Relaxed surfaces of ScNiSn (Pnma)

Miller indices refer to the conventional cell with roughly a = 6.6 Å, b = 4.3 Å, c = 7.5 Å. A slab's termination, or an adsorbate's site, needn't be the most stable one. Unless it was free, the lattice is the bulk crystal's, which may come from another functional.

A (101) slab (8 Ni, 8 Sc and 8 Sn atoms), relaxed in RPBE:
24
Lattice="4.4179 0 0 0 10.1582 0 0 0 22.9785" pbc="T T F"
Sn 3.313 2.362 7.38
Sc 1.104 4.339 7.714
Sc 3.313 9.436 7.708
Sn 3.313 6.382 8.037
Ni 1.104 7.567 7.992
Ni 1.104 1.472 8.355
Ni 3.313 4.252 9.589
Sn 1.104 9.447 9.699
Sc 3.313 1.246 10.341
Ni 3.313 8.231 10.254
Sc 1.104 6.322 10.382
Sn 1.104 3.269 10.501
Sn 3.313 6.889 12.477
Sc 3.313 3.836 12.596
Sc 1.104 8.913 12.637
Ni 1.104 1.927 12.725
Sn 3.313 0.712 13.279
Ni 1.104 5.906 13.39
Ni 3.313 8.687 14.623
Sn 1.104 3.776 14.941
Ni 3.313 2.591 14.987
Sc 1.104 0.722 15.27
Sc 3.313 5.819 15.264
Sn 1.104 7.796 15.598

A (101) slab with H added as an adsorbate (1 H, 16 Ni, 16 Sc and 16 Sn atoms), relaxed in RPBE with the first 24 atoms held:
49
Lattice="8.8357 0 0 0 10.1582 0 0 0 22.9785" pbc="T T F"
Sn 3.313 2.362 6.13
Sn 7.731 2.362 6.13
Sc 1.104 4.339 6.464
Sc 5.522 4.339 6.464
Sc 3.313 9.436 6.458
Sc 7.731 9.436 6.458
Ni 1.104 7.567 6.742
Ni 5.522 7.567 6.742
Sn 3.313 6.382 6.787
Sn 7.731 6.382 6.787
Ni 1.104 1.472 7.105
Ni 5.522 1.472 7.105
Ni 3.313 4.252 8.339
Ni 7.731 4.252 8.339
Sn 1.104 9.447 8.449
Sn 5.522 9.447 8.449
Ni 3.313 8.231 9.004
Ni 7.731 8.231 9.004
Sc 3.313 1.246 9.091
Sc 7.731 1.246 9.091
Sc 1.104 6.322 9.132
Sc 5.522 6.322 9.132
Sn 1.104 3.269 9.251
Sn 5.522 3.269 9.251
Sn 3.314 6.885 11.218
Sn 7.732 6.874 11.216
Sc 3.313 3.822 11.324
Ni 5.541 1.849 11.406
Ni 1.087 1.85 11.408
Sc 7.732 3.797 11.361
Sc 1.093 8.933 11.4
Sc 5.535 8.933 11.4
Sn 3.314 0.737 11.982
Ni 1.112 5.886 12.127
Ni 5.515 5.887 12.128
Sn 7.732 0.72 12.178
Ni 3.313 8.667 13.308
Ni 7.731 8.607 13.362
Sn 1.135 3.725 13.592
Sn 5.492 3.724 13.59
Ni 7.731 2.66 13.818
Ni 3.313 2.489 13.979
Sc 3.314 5.758 14.001
Sc 7.731 5.773 13.993
Sc 1.272 0.713 14.105
Sc 5.355 0.714 14.105
Sn 1.12 7.758 14.326
Sn 5.506 7.759 14.327
H 3.314 1.299 15.042

A (101) slab with H added as an adsorbate (1 H, 16 Ni, 16 Sc and 16 Sn atoms), relaxed in RPBE with the first 24 atoms held:
49
Lattice="8.8357 0 0 0 10.1582 0 0 0 22.9785" pbc="T T F"
Sn 3.313 2.362 6.13
Sn 7.731 2.362 6.13
Sc 1.104 4.339 6.464
Sc 5.522 4.339 6.464
Sc 3.313 9.436 6.458
Sc 7.731 9.436 6.458
Ni 1.104 7.567 6.742
Ni 5.522 7.567 6.742
Sn 3.313 6.382 6.787
Sn 7.731 6.382 6.787
Ni 1.104 1.472 7.105
Ni 5.522 1.472 7.105
Ni 3.313 4.252 8.339
Ni 7.731 4.252 8.339
Sn 1.104 9.447 8.449
Sn 5.522 9.447 8.449
Ni 3.313 8.231 9.004
Ni 7.731 8.231 9.004
Sc 3.313 1.246 9.091
Sc 7.731 1.246 9.091
Sc 1.104 6.322 9.132
Sc 5.522 6.322 9.132
Sn 1.104 3.269 9.251
Sn 5.522 3.269 9.251
Sn 3.313 6.826 11.222
Sc 7.731 3.908 11.293
Sn 7.731 6.993 11.291
Sc 3.313 3.794 11.377
Sc 1.215 8.917 11.366
Sc 5.411 8.917 11.366
Ni 1.063 1.943 11.521
Ni 5.564 1.943 11.521
Sn 7.731 0.59 11.853
Sn 3.313 0.765 12.123
Ni 1.081 5.852 12.09
Ni 5.546 5.852 12.09
Ni 3.313 8.662 13.347
Ni 7.731 2.552 13.489
Ni 7.731 8.876 13.618
Sn 1.081 3.76 13.721
Sn 5.546 3.76 13.721
Ni 3.313 2.64 13.826
Sc 0.956 0.669 14.022
Sc 5.671 0.669 14.022
Sc 3.313 5.748 14.02
Sc 7.731 5.796 14.026
Sn 1.124 7.728 14.293
Sn 5.503 7.728 14.293
H 7.731 10.134 14.677

A (101) slab with CH3 added as an adsorbate (1 C, 3 H, 16 Ni, 16 Sc and 16 Sn atoms), relaxed in RPBE with the first 24 atoms held:
52
Lattice="8.8357 0 0 0 10.1582 0 0 0 22.9785" pbc="T T F"
Sn 3.313 2.362 6.13
Sn 7.731 2.362 6.13
Sc 1.104 4.339 6.464
Sc 5.522 4.339 6.464
Sc 3.313 9.436 6.458
Sc 7.731 9.436 6.458
Ni 1.104 7.567 6.742
Ni 5.522 7.567 6.742
Sn 3.313 6.382 6.787
Sn 7.731 6.382 6.787
Ni 1.104 1.472 7.105
Ni 5.522 1.472 7.105
Ni 3.313 4.252 8.339
Ni 7.731 4.252 8.339
Sn 1.104 9.447 8.449
Sn 5.522 9.447 8.449
Ni 3.313 8.231 9.004
Ni 7.731 8.231 9.004
Sc 3.313 1.246 9.091
Sc 7.731 1.246 9.091
Sc 1.104 6.322 9.132
Sc 5.522 6.322 9.132
Sn 1.104 3.269 9.251
Sn 5.522 3.269 9.251
Sn 3.314 6.875 11.21
Sn 7.731 6.891 11.223
Sc 3.313 3.819 11.313
Ni 1.09 1.849 11.403
Ni 5.538 1.848 11.402
Sc 7.732 3.806 11.352
Sc 1.115 8.941 11.402
Sc 5.512 8.941 11.402
Sn 3.314 0.769 12.036
Ni 1.108 5.886 12.131
Ni 5.519 5.886 12.132
Sn 7.732 0.714 12.154
Ni 3.313 8.653 13.281
Ni 7.732 8.618 13.367
Sn 1.153 3.708 13.57
Sn 5.474 3.708 13.568
Ni 7.731 2.654 13.798
Sc 3.314 5.771 13.996
Sc 7.731 5.763 13.988
Sc 1.23 0.722 14.121
Sc 5.397 0.722 14.12
Ni 3.314 2.446 14.122
Sn 1.118 7.76 14.327
Sn 5.509 7.76 14.327
C 3.313 1.267 15.78
H 2.469 0.574 16.049
H 4.157 0.573 16.047
H 3.314 2.026 16.58

A (101) slab with CH3 added as an adsorbate (1 C, 3 H, 16 Ni, 16 Sc and 16 Sn atoms), relaxed in RPBE with the first 24 atoms held:
52
Lattice="8.8357 0 0 0 10.1582 0 0 0 22.9785" pbc="T T F"
Sn 3.313 2.362 6.13
Sn 7.731 2.362 6.13
Sc 1.104 4.339 6.464
Sc 5.522 4.339 6.464
Sc 3.313 9.436 6.458
Sc 7.731 9.436 6.458
Ni 1.104 7.567 6.742
Ni 5.522 7.567 6.742
Sn 3.313 6.382 6.787
Sn 7.731 6.382 6.787
Ni 1.104 1.472 7.105
Ni 5.522 1.472 7.105
Ni 3.313 4.252 8.339
Ni 7.731 4.252 8.339
Sn 1.104 9.447 8.449
Sn 5.522 9.447 8.449
Ni 3.313 8.231 9.004
Ni 7.731 8.231 9.004
Sc 3.313 1.246 9.091
Sc 7.731 1.246 9.091
Sc 1.104 6.322 9.132
Sc 5.522 6.322 9.132
Sn 1.104 3.269 9.251
Sn 5.522 3.269 9.251
Sn 3.327 6.862 11.209
Sn 7.723 6.908 11.225
Sc 3.322 3.814 11.314
Sc 7.707 3.822 11.34
Ni 5.561 1.841 11.408
Ni 1.123 1.88 11.405
Sc 1.167 8.941 11.399
Sc 5.492 8.945 11.397
Sn 7.776 0.694 12.078
Sn 3.327 0.804 12.115
Ni 1.099 5.924 12.102
Ni 5.526 5.865 12.152
Ni 3.313 8.649 13.284
Ni 7.718 8.643 13.373
Sn 1.136 3.745 13.52
Sn 5.441 3.684 13.616
Ni 7.723 2.633 13.74
Sc 3.314 5.775 14.009
Sc 7.701 5.758 13.98
Sc 5.556 0.696 14.06
Sc 1.168 0.751 14.166
Ni 3.269 2.463 14.217
Sn 1.103 7.752 14.308
Sn 5.505 7.765 14.336
H 2.688 0.308 15.949
C 2.624 1.42 15.88
H 1.614 1.724 16.256
H 3.306 1.791 16.659

A (101) slab with CH3 added as an adsorbate (1 C, 3 H, 16 Ni, 16 Sc and 16 Sn atoms), relaxed in RPBE with the first 24 atoms held:
52
Lattice="8.8357 0 0 0 10.1582 0 0 0 22.9785" pbc="T T F"
Sn 3.313 2.362 6.13
Sn 7.731 2.362 6.13
Sc 1.104 4.339 6.464
Sc 5.522 4.339 6.464
Sc 3.313 9.436 6.458
Sc 7.731 9.436 6.458
Ni 1.104 7.567 6.742
Ni 5.522 7.567 6.742
Sn 3.313 6.382 6.787
Sn 7.731 6.382 6.787
Ni 1.104 1.472 7.105
Ni 5.522 1.472 7.105
Ni 3.313 4.252 8.339
Ni 7.731 4.252 8.339
Sn 1.104 9.447 8.449
Sn 5.522 9.447 8.449
Ni 3.313 8.231 9.004
Ni 7.731 8.231 9.004
Sc 3.313 1.246 9.091
Sc 7.731 1.246 9.091
Sc 1.104 6.322 9.132
Sc 5.522 6.322 9.132
Sn 1.104 3.269 9.251
Sn 5.522 3.269 9.251
Sn 3.317 6.868 11.208
Sn 7.727 6.868 11.207
Ni 1.104 1.827 11.317
Sc 3.322 3.79 11.35
Sc 7.723 3.79 11.35
Ni 5.522 1.798 11.398
Sc 1.104 8.92 11.395
Sc 5.521 8.929 11.395
Sn 3.267 0.712 12.115
Sn 7.776 0.712 12.114
Ni 1.104 5.849 12.054
Ni 5.522 5.871 12.125
Ni 3.325 8.611 13.337
Ni 7.721 8.611 13.336
Sn 1.105 3.753 13.598
Sn 5.523 3.75 13.669
Ni 3.316 2.633 13.775
Ni 7.728 2.633 13.774
Sc 5.523 0.704 14.02
Sc 3.332 5.774 13.995
Sc 7.714 5.775 13.994
Sn 1.105 7.7 14.269
Sc 1.103 0.713 14.373
Sn 5.523 7.761 14.353
C 1.108 0.75 16.58
H 2.127 0.561 16.969
H 0.779 1.723 16.987
H 0.448 10.128 17.005

A (101) slab (16 Ni, 16 Sc and 16 Sn atoms), relaxed in RPBE with the first 24 atoms held:
48
Lattice="8.8357 0 0 0 10.1582 0 0 0 22.9785" pbc="T T F"
Sn 3.313 2.362 6.13
Sn 7.731 2.362 6.13
Sc 1.104 4.339 6.464
Sc 5.522 4.339 6.464
Sc 3.313 9.436 6.458
Sc 7.731 9.436 6.458
Ni 1.104 7.567 6.742
Ni 5.522 7.567 6.742
Sn 3.313 6.382 6.787
Sn 7.731 6.382 6.787
Ni 1.104 1.472 7.105
Ni 5.522 1.472 7.105
Ni 3.313 4.252 8.339
Ni 7.731 4.252 8.339
Sn 1.104 9.447 8.449
Sn 5.522 9.447 8.449
Ni 3.313 8.231 9.004
Ni 7.731 8.231 9.004
Sc 3.313 1.246 9.091
Sc 7.731 1.246 9.091
Sc 1.104 6.322 9.132
Sc 5.522 6.322 9.132
Sn 1.104 3.269 9.251
Sn 5.522 3.269 9.251
Sn 3.313 6.882 11.219
Sn 7.731 6.882 11.222
Ni 1.105 1.901 11.45
Ni 5.522 1.901 11.45
Sc 3.313 3.814 11.355
Sc 7.731 3.818 11.356
Sc 1.104 8.913 11.389
Sc 5.523 8.913 11.389
Sn 3.313 0.706 12.041
Sn 7.731 0.708 12.041
Ni 1.106 5.893 12.132
Ni 5.521 5.893 12.132
Ni 3.313 8.662 13.363
Ni 7.731 8.671 13.37
Sn 1.104 3.764 13.678
Sn 5.522 3.764 13.678
Ni 3.313 2.58 13.762
Ni 7.731 2.582 13.762
Sc 1.105 0.72 14.022
Sc 5.522 0.72 14.022
Sc 3.313 5.805 14.012
Sc 7.731 5.805 14.013
Sn 1.104 7.779 14.343
Sn 5.523 7.779 14.343
